Relaxed point defects in Hf7SiO16 (P1)

Each is one defect in a periodic cell, named by the atoms that it adds and removes. Nearby atoms may have rearranged, and its site needn't be the most stable one. Unless it was free, the lattice is the bulk crystal's, which may come from another functional.

Si in place of one O atom (Hf28O63Si5, charge +4), loosely relaxed in r2SCAN:
96
Lattice="-6.8453 7.3323 0.0054 -0.9916 -0.922 -10.0242 -7.7716 -7.3639 0.0145" pbc="T T T"
Hf -11.797 2.536 -10.008
Hf -8.379 -0.855 -9.917
O -5.157 -2.526 -9.331
O -12.283 -2.167 -9.23
O -10.257 -0.685 -9.177
O -3.058 -0.601 -9.25
O -8.355 1.198 -9.185
O -6.32 3.048 -9.176
O -8.912 -6.084 -9.118
O -6.77 -4.505 -9.098
O -4.887 0.895 -8.855
O -8.807 -2.779 -8.783
O -12.243 0.67 -8.829
O -8.46 4.599 -8.758
O -10.915 -4.44 -8.559
O -10.41 2.766 -8.615
O -14.5 -0.895 -8.378
O -7.082 -0.881 -8.364
Hf -3.456 -2.413 -7.867
Hf -7.228 -6.26 -7.822
Hf -10.69 -2.428 -7.842
Hf -6.73 1.149 -7.833
Hf -6.814 -2.824 -7.714
Hf -10.176 0.909 -7.708
Hf -2.871 1.066 -7.674
Hf -6.298 4.6 -7.712
O -6.97 2.857 -6.767
O -7.454 -4.528 -6.726
O -5.08 -3.091 -6.685
O -10.739 -0.773 -6.665
O -3.487 -0.725 -6.728
O -9.004 -6.579 -6.574
O -12.394 -3.05 -6.616
O -8.513 0.784 -6.628
O -9.696 3.888 -6.166
O -10.122 -3.441 -6.099
O -13.374 0.15 -6.12
O -6.051 0.243 -6.116
O -7.31 5.238 -6.056
O -7.731 -2.114 -6.04
O -11.127 1.733 -5.995
O -3.79 1.838 -5.916
Si -4.317 -4.039 -5.352
Si -11.64 -3.881 -5.237
Hf -8.009 3.457 -5.164
Hf -8.244 -7.718 -5.098
Hf -8.431 -3.883 -5.109
Hf -7.796 -0.357 -5.125
Hf -11.746 -0.153 -5.005
Hf -4.414 -0.061 -5.007
O -5.745 -3.969 -4.371
O -5.369 3.286 -4.256
O -11.628 -2.089 -4.248
O -7.748 1.706 -4.088
O -8.142 -5.628 -4.023
O -4.257 -1.894 -4.014
O -9.568 -0.341 -4.05
O -2.207 -0.284 -3.995
O -10.344 -4.162 -3.854
O -9.948 3.14 -3.919
O -6.291 -0.474 -3.691
O -13.598 -0.522 -3.644
O -7.722 4.775 -3.604
O -8.098 -2.528 -3.537
O -11.575 1.058 -3.394
O -4.24 1.086 -3.338
Hf -6.069 -2.471 -3.059
Hf -2.217 1.449 -2.881
Hf -5.644 4.893 -2.914
Hf -10.056 -2.052 -2.763
Hf -2.66 -2.042 -2.786
Hf -9.57 1.316 -2.792
Hf -6.125 1.584 -2.822
Hf -6.531 -5.917 -2.6
O -6.479 -4.064 -1.725
O -11.791 -2.574 -1.746
O -7.772 0.938 -1.686
O -6.233 3.213 -1.7
O -8.354 -6.292 -1.62
O -10.207 -0.444 -1.527
O -3.012 -0.451 -1.388
O -9.134 4.081 -1.176
O -6.728 5.665 -1.2
O -9.338 -3.045 -1.111
O -3.056 2.132 -1.1
O -10.499 1.818 -1.039
O -6.505 -1.574 -0.946
Si -4.748 -1.237 -0.889
O -12.686 0.473 -0.828
O -5.071 0.437 -0.719
Si -11.039 0.308 -0.184
Si -3.421 0.826 -0.166
Hf -7.348 3.984 -0.15
Hf -11.26 -3.485 -0.052
Hf -7.666 -3.424 -0.125
Hf -6.878 7.296 -0.021

Si in place of one O atom (Hf28O63Si5, charge +6), loosely relaxed in r2SCAN:
96
Lattice="-6.8453 7.3323 0.0054 -0.9916 -0.922 -10.0242 -7.7716 -7.3639 0.0145" pbc="T T T"
Hf -5.042 -4.436 -9.907
Hf -7.821 -1.133 -9.895
Si -12.655 -0.609 -9.88
O -12.133 -2.105 -9.262
O -3.166 -0.6 -9.316
O -8.217 1.165 -9.298
O -6.32 3.208 -9.271
O -8.946 -6.167 -9.167
O -6.854 -4.497 -9.039
O -5.042 -2.627 -9.029
O -9.841 -0.504 -9.012
O -12.236 0.78 -8.952
O -4.897 1.002 -8.896
O -10.799 -4.384 -8.67
O -8.696 -2.749 -8.687
O -14.158 -0.862 -8.699
O -8.384 4.752 -8.705
O -10.225 2.809 -8.634
O -6.833 -0.904 -8.211
Hf -7.303 -6.202 -7.818
Hf -10.577 -2.378 -7.822
Hf -3.415 -2.419 -7.769
Hf -6.657 1.104 -7.783
Hf -2.938 1.067 -7.774
Hf -6.289 4.639 -7.722
Hf -6.692 -2.869 -7.587
Hf -10.128 1.073 -7.439
O -3.533 -0.673 -6.757
O -6.932 2.872 -6.833
O -9.02 -6.653 -6.702
O -12.361 -3.039 -6.718
O -10.79 -0.703 -6.678
O -7.38 -4.561 -6.634
O -5.037 -3.069 -6.473
O -8.473 0.821 -6.5
O -13.407 0.113 -6.193
O -10.115 -3.408 -6.094
O -9.631 3.807 -6.113
O -7.311 5.239 -6.107
O -7.723 -2.091 -6.018
O -6.099 0.291 -6.005
O -3.808 1.886 -5.975
O -11.166 1.766 -5.84
Si -11.707 -3.845 -5.316
Si -4.329 -3.955 -5.184
Hf -7.911 3.402 -5.151
Hf -8.298 -7.726 -5.142
Hf -8.42 -3.858 -5.098
Hf -7.771 -0.411 -4.971
Hf -11.84 -0.173 -5.002
Hf -4.417 -0.029 -5.023
O -11.69 -2.124 -4.35
O -5.459 3.341 -4.335
O -5.791 -4.057 -4.185
O -8.231 -5.668 -4.125
O -4.292 -1.927 -4.141
O -2.31 -0.262 -4.134
O -9.608 -0.376 -3.907
O -7.785 1.681 -3.918
O -9.974 3.174 -3.869
O -10.349 -4.106 -3.828
O -13.632 -0.525 -3.712
O -8.098 -2.524 -3.557
O -6.287 -0.48 -3.561
O -7.79 4.807 -3.642
O -4.278 1.184 -3.404
O -11.597 1.017 -3.344
Hf -10.084 -2.242 -2.946
Hf -2.747 -1.911 -2.856
Hf -9.693 1.431 -2.918
Hf -2.252 1.408 -2.897
Hf -5.726 4.893 -2.942
Hf -6.003 -2.465 -2.838
Hf -6.626 -5.812 -2.734
Hf -6.06 1.503 -2.648
O -11.819 -2.381 -1.775
O -8.395 -6.263 -1.708
O -6.649 -4.147 -1.66
O -4.234 -2.735 -1.698
O -6.265 3.248 -1.703
O -2.912 -0.293 -1.583
O -7.867 0.767 -1.466
O -7.027 5.654 -1.258
O -9.434 -2.896 -1.149
O -3.097 2.174 -1.143
O -6.77 -1.782 -1.039
O -12.866 0.46 -0.988
O -10.322 0.699 -0.989
O -9.155 2.903 -0.971
O -5.178 0.613 -0.793
Si -3.532 0.758 -0.32
Si -8.892 1.392 -0.321
Hf -11.23 -3.451 -0.125
Hf -7.785 -3.376 -0.107
Hf -0.181 0.026 -0.096
Hf -7.232 4.036 -0.023

Si in place of one O atom (Hf28O63Si5, charge -2), loosely relaxed in r2SCAN:
96
Lattice="-6.8453 7.3323 0.0054 -0.9916 -0.922 -10.0242 -7.7716 -7.3639 0.0145" pbc="T T T"
Hf -8.758 -8.273 -10.007
Hf -8.251 -0.989 -9.984
Hf -4.887 -4.253 -9.822
O -12.258 -2.352 -9.322
O -6.817 -4.169 -9.152
O -2.892 -0.572 -9.157
O -8.274 1.212 -9.226
O -6.279 2.999 -9.154
O -8.798 -6.098 -9.133
O -4.895 -1.987 -9.113
O -9.984 -0.771 -8.973
O -4.892 0.786 -8.79
O -8.792 -2.839 -8.653
O -8.229 4.755 -8.689
O -10.858 -4.488 -8.6
O -14.193 -0.808 -8.482
O -10.022 3.088 -8.539
O -7.092 -0.868 -8.311
O -12.089 1.575 -8.109
Hf -10.174 1.02 -7.914
Hf -6.732 1.168 -7.854
Hf -7.135 -6.138 -7.805
Hf -10.633 -2.377 -7.846
Hf -3.289 -2.306 -7.774
Hf -6.259 4.62 -7.761
Hf -2.839 1.035 -7.717
Hf -6.733 -2.724 -7.637
O -6.941 2.898 -6.764
O -7.408 -4.461 -6.693
O -12.369 -3.028 -6.66
O -10.796 -0.705 -6.711
O -8.494 0.83 -6.659
O -8.981 -6.527 -6.573
O -5.002 -3.061 -6.618
O -3.405 -0.65 -6.619
O -10.124 -3.4 -6.085
O -13.391 0.228 -6.07
O -6.026 0.235 -6.137
O -7.244 5.296 -6.108
O -7.728 -2.092 -5.976
O -3.829 1.876 -5.954
O -9.604 4.007 -6
O -10.95 1.8 -5.771
Si -11.678 -3.875 -5.258
Si -4.25 -3.94 -5.201
Hf -7.794 -0.276 -5.166
Hf -8.271 -7.711 -5.064
Hf -8.45 -3.921 -5.11
Hf -11.704 -0.085 -5.051
Hf -7.902 3.488 -5.086
Hf -4.438 -0.049 -4.968
O -11.64 -2.067 -4.266
O -5.42 3.387 -4.335
O -5.734 -4.037 -4.229
O -4.304 -1.968 -4.187
O -9.539 -0.452 -4.114
O -7.678 1.699 -4.073
O -8.171 -5.663 -4.038
O -2.285 -0.248 -4.028
O -10.416 -4.24 -3.88
O -9.863 3.188 -3.785
O -13.614 -0.522 -3.67
O -6.308 -0.503 -3.694
O -7.731 4.903 -3.626
O -8.166 -2.696 -3.538
O -11.546 0.999 -3.348
O -4.293 1.113 -3.34
Hf -6.085 -2.449 -2.881
Hf -10.068 -2.253 -2.874
Hf -9.551 1.295 -2.901
Hf -5.692 4.908 -2.886
Hf -6.537 -5.857 -2.686
Hf -2.806 -2.026 -2.713
Hf -2.265 1.364 -2.746
Hf -6.126 1.439 -2.566
O -11.843 -2.797 -1.768
O -6.709 -4.143 -1.722
O -4.525 -2.497 -1.67
O -10.28 -0.725 -1.663
O -7.843 0.82 -1.702
O -6.386 3.22 -1.745
O -8.331 -6.325 -1.64
O -2.897 -0.374 -1.483
O -9.461 -3.328 -1.18
O -7.108 -1.693 -1.153
O -12.797 0.167 -1.093
O -9.01 4.305 -1.095
O -6.683 5.656 -1.136
O -3.186 1.9 -0.996
O -5.317 0.546 -0.779
Si -10.36 1.793 -0.561
Si -11.282 -0.165 -0.467
Hf -7.741 -3.365 -0.131
Si -3.675 0.418 -0.12
Hf -3.475 3.648 -0.084
Hf -7.365 4.031 -0.053

Si in place of one O atom (Hf28O63Si5, charge -4), loosely relaxed in r2SCAN:
96
Lattice="-6.8453 7.3323 0.0054 -0.9916 -0.922 -10.0242 -7.7716 -7.3639 0.0145" pbc="T T T"
Hf -1.049 -0.878 -9.875
Hf -8.28 3.117 -9.889
O -12.295 -2.147 -9.267
O -10.193 -0.745 -9.253
O -6.598 -4.409 -9.205
O -8.807 -6.028 -9.108
O -4.986 -1.996 -9.131
O -2.936 -0.506 -9.078
O -8.366 1.183 -9.094
O -6.269 3.02 -8.904
O -8.802 -2.895 -8.796
O -12.186 0.566 -8.754
O -11.086 -4.479 -8.662
O -5.03 0.676 -8.685
O -10.318 2.841 -8.641
O -8.355 4.723 -8.516
O -7.203 -0.911 -8.323
O -14.408 -0.844 -8.292
Hf -10.689 -2.481 -7.933
Hf -7.132 -6.208 -7.841
Hf -6.708 -2.792 -7.807
Hf -3.398 -2.263 -7.799
Hf -10.148 0.876 -7.834
Hf -6.793 1.138 -7.721
Hf -2.921 1.111 -7.678
Hf -6.329 4.622 -7.589
O -7.354 -4.513 -6.763
O -10.765 -0.808 -6.764
O -5.035 -3.102 -6.743
O -9.018 -6.514 -6.582
O -12.359 -3.003 -6.625
O -3.496 -0.619 -6.602
O -8.573 0.662 -6.595
O -7.061 2.861 -6.599
O -10.056 -3.519 -6.201
O -11.22 1.701 -6.179
O -7.657 -2.142 -6.084
O -13.407 0.169 -6.076
O -6.078 0.203 -6.072
O -9.672 3.956 -6.134
O -7.317 5.292 -6.022
O -3.874 1.936 -5.896
Si -11.14 3.239 -5.454
Si -11.619 -3.755 -5.191
Hf -8.376 -3.887 -5.149
Hf -11.732 -0.177 -5.057
Hf -8.292 -7.677 -5.005
Hf -7.79 -0.406 -5.028
Hf -4.451 0.101 -4.903
Hf -8.034 3.489 -4.916
O -5.691 -3.893 -4.451
O -11.357 -2.082 -4.471
O -7.676 1.577 -4.168
O -10.002 2.82 -4.211
O -5.331 3.5 -4.239
O -4.214 -1.798 -4.124
O -9.596 -0.312 -4.067
O -8.066 -5.6 -4.003
O -2.333 0.059 -4.015
O -10.318 -4.154 -3.871
O -7.863 5.338 -3.768
O -8.123 -2.463 -3.651
O -13.555 -0.599 -3.63
O -6.248 -0.469 -3.642
O -11.622 1.04 -3.436
O -4.339 1.257 -3.233
Hf -5.99 -2.436 -3.013
Hf -10.083 -2.034 -2.811
Hf -9.618 1.348 -2.757
Hf -2.82 -1.679 -2.683
Hf -2.304 1.566 -2.652
Hf -6.546 -6.044 -2.568
Hf -6.211 1.673 -2.563
Hf -6.077 4.744 -2.646
O -6.619 -4.159 -1.857
O -11.828 -2.51 -1.907
Si -8.429 3.576 -1.941
O -4.456 -2.515 -1.718
O -7.861 0.798 -1.716
O -8.365 -6.337 -1.576
O -10.269 -0.439 -1.53
O -2.938 -0.221 -1.364
O -9.445 -3.266 -1.245
O -6.991 -1.731 -1.191
O -5.684 3.17 -1.225
O -10.615 1.826 -1.009
O -3.207 2.017 -0.869
O -6.508 5.748 -0.884
O -12.7 0.524 -0.756
O -5.38 0.548 -0.746
Hf -7.682 -3.419 -0.282
Hf -10.561 3.674 -0.25
Hf -3.745 3.819 -0.242
Si -11.056 0.323 -0.142
Hf -7.252 -0.097 -0.024
Si -3.8 0.498 -0.034

Si in place of one O atom (Hf28O63Si5, charge +3, atomic moments summing to 0.6 μB), loosely relaxed in r2SCAN:
96
Lattice="-6.8453 7.3323 0.0054 -0.9916 -0.922 -10.0242 -7.7716 -7.3639 0.0145" pbc="T T T"
Hf -8.37 -0.861 -9.908
O -5.151 -2.517 -9.392
O -12.271 -2.162 -9.219
O -10.242 -0.671 -9.152
O -3.048 -0.606 -9.244
O -8.342 1.203 -9.197
O -6.302 3.045 -9.173
O -8.908 -6.099 -9.112
O -6.771 -4.508 -9.09
O -4.877 0.89 -8.856
O -8.809 -2.765 -8.759
O -12.248 0.663 -8.818
O -8.448 4.604 -8.756
O -10.889 -4.439 -8.557
O -10.398 2.789 -8.621
O -14.484 -0.902 -8.379
O -7.067 -0.88 -8.367
Hf -3.461 -2.425 -7.884
Hf -7.227 -6.265 -7.81
Hf -10.684 -2.415 -7.823
Hf -6.728 1.15 -7.84
Hf -6.812 -2.829 -7.729
Hf -10.197 0.945 -7.681
Hf -2.868 1.051 -7.669
Hf -6.288 4.597 -7.716
O -6.979 2.857 -6.771
O -7.472 -4.53 -6.723
O -5.095 -3.08 -6.689
O -10.756 -0.753 -6.652
O -3.509 -0.731 -6.745
O -9.006 -6.621 -6.575
O -12.383 -3.061 -6.615
O -8.516 0.775 -6.638
O -9.692 3.91 -6.151
O -10.11 -3.432 -6.077
O -7.732 -2.115 -6.053
O -13.383 0.155 -6.1
O -6.055 0.248 -6.131
O -7.286 5.234 -6.06
O -11.121 1.786 -5.956
O -3.784 1.83 -5.916
Si -4.339 -3.936 -5.287
Si -11.627 -3.888 -5.227
Hf -8.006 3.467 -5.16
Hf -8.257 -7.741 -5.071
Hf -8.409 -3.874 -5.078
Hf -7.798 -0.371 -5.129
Hf -11.748 -0.123 -4.99
Hf -4.427 -0.094 -5.014
O -5.809 -4.024 -4.323
O -5.362 3.289 -4.254
O -11.625 -2.074 -4.245
O -4.281 -2.067 -4.233
O -9.569 -0.325 -4.05
O -7.741 1.71 -4.089
O -8.178 -5.66 -4.033
O -2.274 -0.316 -4.029
O -9.92 3.15 -3.872
O -10.348 -4.173 -3.838
O -6.27 -0.47 -3.738
O -13.593 -0.513 -3.636
O -7.728 4.817 -3.616
O -8.118 -2.495 -3.534
O -11.564 1.059 -3.362
O -4.248 1.073 -3.35
Hf -6.044 -2.446 -2.995
Hf -2.231 1.41 -2.88
Hf -5.64 4.9 -2.911
Hf -2.74 -2.102 -2.822
Hf -10.058 -2.044 -2.763
Hf -9.561 1.316 -2.782
Hf -6.121 1.574 -2.821
Hf -6.539 -5.878 -2.621
O -6.567 -4.077 -1.702
O -11.79 -2.585 -1.742
O -7.761 0.913 -1.692
O -6.244 3.212 -1.714
O -8.351 -6.311 -1.633
O -10.206 -0.441 -1.514
O -2.969 -0.428 -1.398
O -9.094 4.094 -1.188
O -6.671 5.662 -1.181
O -9.35 -3.029 -1.1
O -3.047 2.127 -1.096
Si -4.75 -1.217 -1.005
O -10.471 1.823 -1.023
O -6.522 -1.6 -0.925
O -12.679 0.497 -0.829
O -5.069 0.457 -0.726
Si -11.04 0.325 -0.174
Si -3.417 0.808 -0.169
Hf -11.241 -3.49 -0.05
Hf -7.686 -3.422 -0.1
Hf -7.34 3.99 -0.149
Hf -10.807 3.49 -0.013
Hf -6.864 7.299 -0.025

Si in place of one O atom (Hf28O63Si5, charge +1, atomic moments summing to 0.6 μB), loosely relaxed in r2SCAN:
96
Lattice="-6.8453 7.3323 0.0054 -0.9916 -0.922 -10.0242 -7.7716 -7.3639 0.0145" pbc="T T T"
O -6.78 -4.206 -9.151
O -12.028 -2.447 -9.205
O -4.953 -2.084 -9.189
O -2.93 -0.605 -9.215
O -8.796 -6.097 -9.135
O -10.15 -0.706 -9.125
O -8.38 1.286 -9.125
O -6.257 3.01 -9.148
O -4.92 0.743 -8.811
O -8.815 -2.778 -8.692
O -12.096 1.147 -8.657
O -8.281 4.686 -8.704
O -10.84 -4.554 -8.583
O -10.239 2.998 -8.629
O -14.211 -0.871 -8.493
O -7.139 -0.834 -8.359
Hf -7.179 -6.185 -7.795
Hf -3.332 -2.347 -7.834
Hf -6.73 1.162 -7.844
Hf -6.734 -2.707 -7.711
Hf -10.574 -2.469 -7.671
Hf -2.855 0.975 -7.742
Hf -10.153 1.069 -7.737
Hf -6.247 4.6 -7.737
O -7.394 -4.473 -6.739
O -10.752 -0.703 -6.679
O -3.454 -0.707 -6.674
O -6.925 2.873 -6.743
O -8.964 -6.626 -6.64
O -12.344 -3.087 -6.592
O -5.049 -3.038 -6.637
O -8.525 0.845 -6.584
O -7.787 -2.068 -6.074
O -13.363 0.216 -6.089
O -6.082 0.215 -6.126
O -9.635 3.955 -6.072
O -7.243 5.263 -6.105
O -10.105 -3.508 -6.022
O -11.081 1.841 -5.905
O -3.813 1.796 -5.93
Si -11.674 -3.99 -5.21
Si -4.316 -3.878 -5.242
Hf -8.279 -7.737 -5.082
Hf -8.375 -3.887 -5.122
Hf -7.821 -0.324 -5.107
Hf -7.938 3.479 -5.121
Hf -11.707 -0.053 -4.977
Hf -4.459 -0.092 -5.012
O -5.863 -4.041 -4.287
O -4.337 -2.04 -4.252
O -5.377 3.341 -4.254
O -11.633 -1.978 -4.196
O -8.282 -5.665 -4.135
O -9.593 -0.266 -4.063
O -2.31 -0.306 -4.075
O -7.72 1.732 -4.026
O -10.462 -4.189 -3.807
O -9.933 3.165 -3.84
O -13.613 -0.457 -3.664
O -6.333 -0.47 -3.671
O -8.193 -2.524 -3.622
O -7.706 4.881 -3.631
O -4.312 1.063 -3.375
O -11.562 1.061 -3.247
Hf -6.125 -2.405 -2.916
Hf -5.633 4.96 -2.882
Hf -6.667 -5.751 -2.807
Hf -10.073 -2.197 -2.837
Hf -2.777 -2.036 -2.784
Hf -2.32 1.35 -2.8
Hf -9.546 1.387 -2.801
Hf -6.104 1.548 -2.638
O -6.81 -4.04 -1.811
O -4.509 -2.536 -1.757
O -8.409 -6.317 -1.717
O -11.787 -2.567 -1.679
O -6.222 3.288 -1.695
O -7.875 1.109 -1.599
O -9.803 -0.657 -1.541
O -2.928 -0.425 -1.517
O -9.453 -3.312 -1.184
O -8.981 4.101 -1.216
O -7.058 -1.647 -1.15
O -6.607 5.742 -1.149
O -12.928 0.873 -0.965
O -3.22 1.901 -1.037
O -5.345 0.563 -0.823
Si -11.481 1.569 -0.475
Si -3.693 0.411 -0.171
Hf -7.752 -3.352 -0.131
Si -10.433 -0.271 -0.094
Hf -3.455 3.646 -0.088
Hf -7.309 4.05 -0.097
Hf -7.787 -7.292 -0.016
Hf -3.931 -3.346 -0.024
Hf -7.214 -0.011 -0.035

Si in place of one O atom (Hf28O63Si5, charge +5, atomic moments summing to 0.5 μB), loosely relaxed in r2SCAN:
96
Lattice="-6.8453 7.3323 0.0054 -0.9916 -0.922 -10.0242 -7.7716 -7.3639 0.0145" pbc="T T T"
Hf -11.808 2.51 -9.966
Hf -8.344 -0.823 -9.918
O -5.15 -2.592 -9.301
O -12.238 -2.178 -9.253
O -3.121 -0.62 -9.269
O -10.204 -0.679 -9.156
O -8.325 1.189 -9.196
O -6.318 3.084 -9.223
O -8.932 -6.18 -9.1
O -6.81 -4.551 -9.116
O -8.749 -2.755 -8.876
O -12.233 0.641 -8.826
O -4.81 1.047 -8.752
O -8.482 4.61 -8.77
O -10.752 -4.423 -8.624
O -10.402 2.75 -8.6
O -14.471 -0.92 -8.4
O -7.055 -0.886 -8.337
Hf -7.221 -6.306 -7.809
Hf -10.641 -2.413 -7.845
Hf -3.458 -2.418 -7.847
Hf -6.717 1.147 -7.822
Hf -6.822 -2.848 -7.724
Hf -10.167 0.897 -7.7
Hf -6.284 4.596 -7.723
Hf -2.861 1.091 -7.597
O -6.957 2.857 -6.793
O -7.462 -4.55 -6.744
O -12.367 -3.073 -6.662
O -5.091 -3.097 -6.67
O -10.725 -0.781 -6.65
O -3.496 -0.72 -6.719
O -8.504 0.807 -6.634
O -8.987 -6.605 -6.548
O -10.11 -3.458 -6.117
O -7.756 -2.131 -6.071
O -13.373 0.111 -6.116
O -6.052 0.253 -6.106
O -9.718 3.887 -6.149
O -7.322 5.229 -6.094
O -11.137 1.712 -5.985
O -3.783 1.842 -5.885
Si -4.347 -4.061 -5.353
Si -11.637 -3.857 -5.235
Hf -8.007 3.446 -5.21
Hf -8.246 -7.761 -5.072
Hf -8.434 -3.909 -5.126
Hf -7.82 -0.373 -5.149
Hf -11.748 -0.152 -4.992
Hf -4.427 -0.08 -4.974
O -5.77 -3.97 -4.375
O -11.64 -2.118 -4.283
O -5.385 3.278 -4.274
O -9.59 -0.336 -4.059
O -7.792 1.715 -4.108
O -8.157 -5.644 -4.021
O -2.23 -0.298 -3.995
O -10.345 -4.159 -3.854
O -4.314 -1.869 -3.893
O -9.962 3.18 -3.894
O -6.332 -0.461 -3.724
O -7.692 4.786 -3.668
O -8.121 -2.509 -3.586
O -13.585 -0.525 -3.633
O -11.587 1.079 -3.389
O -4.266 1.087 -3.311
Hf -6.151 -2.473 -3.064
Hf -2.235 1.449 -2.891
Hf -6.161 1.61 -2.877
Hf -5.647 4.886 -2.919
Hf -2.628 -2.137 -2.837
Hf -10.06 -2.047 -2.785
Hf -9.583 1.314 -2.79
Hf -6.554 -5.914 -2.598
O -11.787 -2.572 -1.757
O -6.577 -4.045 -1.72
O -7.756 0.921 -1.697
O -6.267 3.219 -1.728
O -8.389 -6.325 -1.621
O -10.221 -0.435 -1.539
O -3.138 -0.585 -1.436
O -9.153 4.051 -1.177
O -6.768 5.66 -1.228
O -9.318 -3.004 -1.146
O -6.249 -1.49 -1.062
O -3.014 2.172 -1.078
O -10.52 1.817 -1.04
Si -4.64 -1.091 -0.784
O -12.708 0.463 -0.832
O -4.995 0.551 -0.538
Si -11.062 0.311 -0.21
Hf -7.351 3.986 -0.154
Hf -7.752 -3.516 -0.052
Hf -11.222 -3.393 -0.039
Si -3.425 0.986 -0.048
Hf -6.895 7.277 -0.016

Si in place of one O atom (Hf28O63Si5, charge -1, atomic moments summing to 0.6 μB), loosely relaxed in r2SCAN:
96
Lattice="-6.8453 7.3323 0.0054 -0.9916 -0.922 -10.0242 -7.7716 -7.3639 0.0145" pbc="T T T"
Hf -8.213 -0.997 -9.973
Hf -4.866 -4.299 -9.864
O -12.272 -2.369 -9.334
O -6.808 -4.178 -9.178
O -2.927 -0.585 -9.181
O -8.272 1.236 -9.194
O -6.269 2.996 -9.154
O -8.807 -6.104 -9.134
O -4.902 -2.061 -9.117
O -10.035 -0.673 -9.067
O -4.891 0.774 -8.788
O -8.808 -2.775 -8.681
O -8.239 4.756 -8.688
O -10.847 -4.48 -8.608
O -14.192 -0.816 -8.494
O -10.057 3.093 -8.543
O -7.076 -0.869 -8.299
O -12.112 1.532 -8.142
Hf -10.651 -2.358 -7.857
Hf -7.159 -6.161 -7.783
Hf -3.295 -2.309 -7.769
Hf -10.162 1.073 -7.827
Hf -6.72 1.165 -7.841
Hf -6.266 4.618 -7.765
Hf -2.854 1.04 -7.712
Hf -6.712 -2.738 -7.648
O -6.94 2.897 -6.766
O -7.438 -4.458 -6.719
O -12.364 -3.021 -6.677
O -10.79 -0.693 -6.723
O -8.989 -6.566 -6.582
O -5.003 -3.067 -6.602
O -3.43 -0.649 -6.629
O -8.486 0.826 -6.626
O -10.124 -3.38 -6.104
O -13.388 0.227 -6.053
O -6.027 0.248 -6.113
O -7.238 5.291 -6.105
O -7.709 -2.094 -5.985
O -3.821 1.882 -5.962
O -9.598 4.001 -5.997
O -10.953 1.811 -5.782
Si -11.676 -3.866 -5.271
Si -4.256 -3.923 -5.191
Hf -8.276 -7.724 -5.057
Hf -8.454 -3.901 -5.12
Hf -7.78 -0.299 -5.144
Hf -7.889 3.482 -5.089
Hf -11.697 -0.079 -5.034
Hf -4.434 -0.054 -4.961
O -5.425 3.398 -4.355
O -11.639 -2.057 -4.273
O -5.761 -4.042 -4.234
O -4.309 -1.983 -4.183
O -8.198 -5.658 -4.06
O -9.548 -0.423 -4.109
O -2.298 -0.256 -4.034
O -7.69 1.699 -4.047
O -10.417 -4.221 -3.893
O -9.877 3.187 -3.777
O -13.608 -0.514 -3.658
O -6.3 -0.505 -3.673
O -7.728 4.907 -3.626
O -8.163 -2.671 -3.543
O -11.551 1.042 -3.333
O -4.3 1.13 -3.345
Hf -6.086 -2.458 -2.877
Hf -10.072 -2.247 -2.874
Hf -9.555 1.307 -2.898
Hf -5.686 4.905 -2.898
Hf -2.28 1.369 -2.763
Hf -6.576 -5.843 -2.721
Hf -2.795 -2.041 -2.72
Hf -6.127 1.438 -2.56
O -11.839 -2.794 -1.773
O -8.352 -6.326 -1.657
O -6.693 -4.157 -1.7
O -4.504 -2.585 -1.681
O -10.341 -0.691 -1.695
O -7.854 0.832 -1.674
O -6.369 3.222 -1.742
O -2.913 -0.396 -1.491
O -9.457 -3.303 -1.183
O -7.088 -1.693 -1.153
O -12.806 0.266 -1.072
O -8.987 4.265 -1.104
O -6.651 5.671 -1.132
O -3.181 1.895 -1.001
O -5.31 0.535 -0.771
Si -11.334 -0.181 -0.463
Si -10.13 1.628 -0.398
Hf -7.743 -3.36 -0.121
Si -3.655 0.408 -0.121
Hf -3.471 3.644 -0.09
Hf -7.785 -7.336 0.013
Hf -7.332 4.039 -0.05
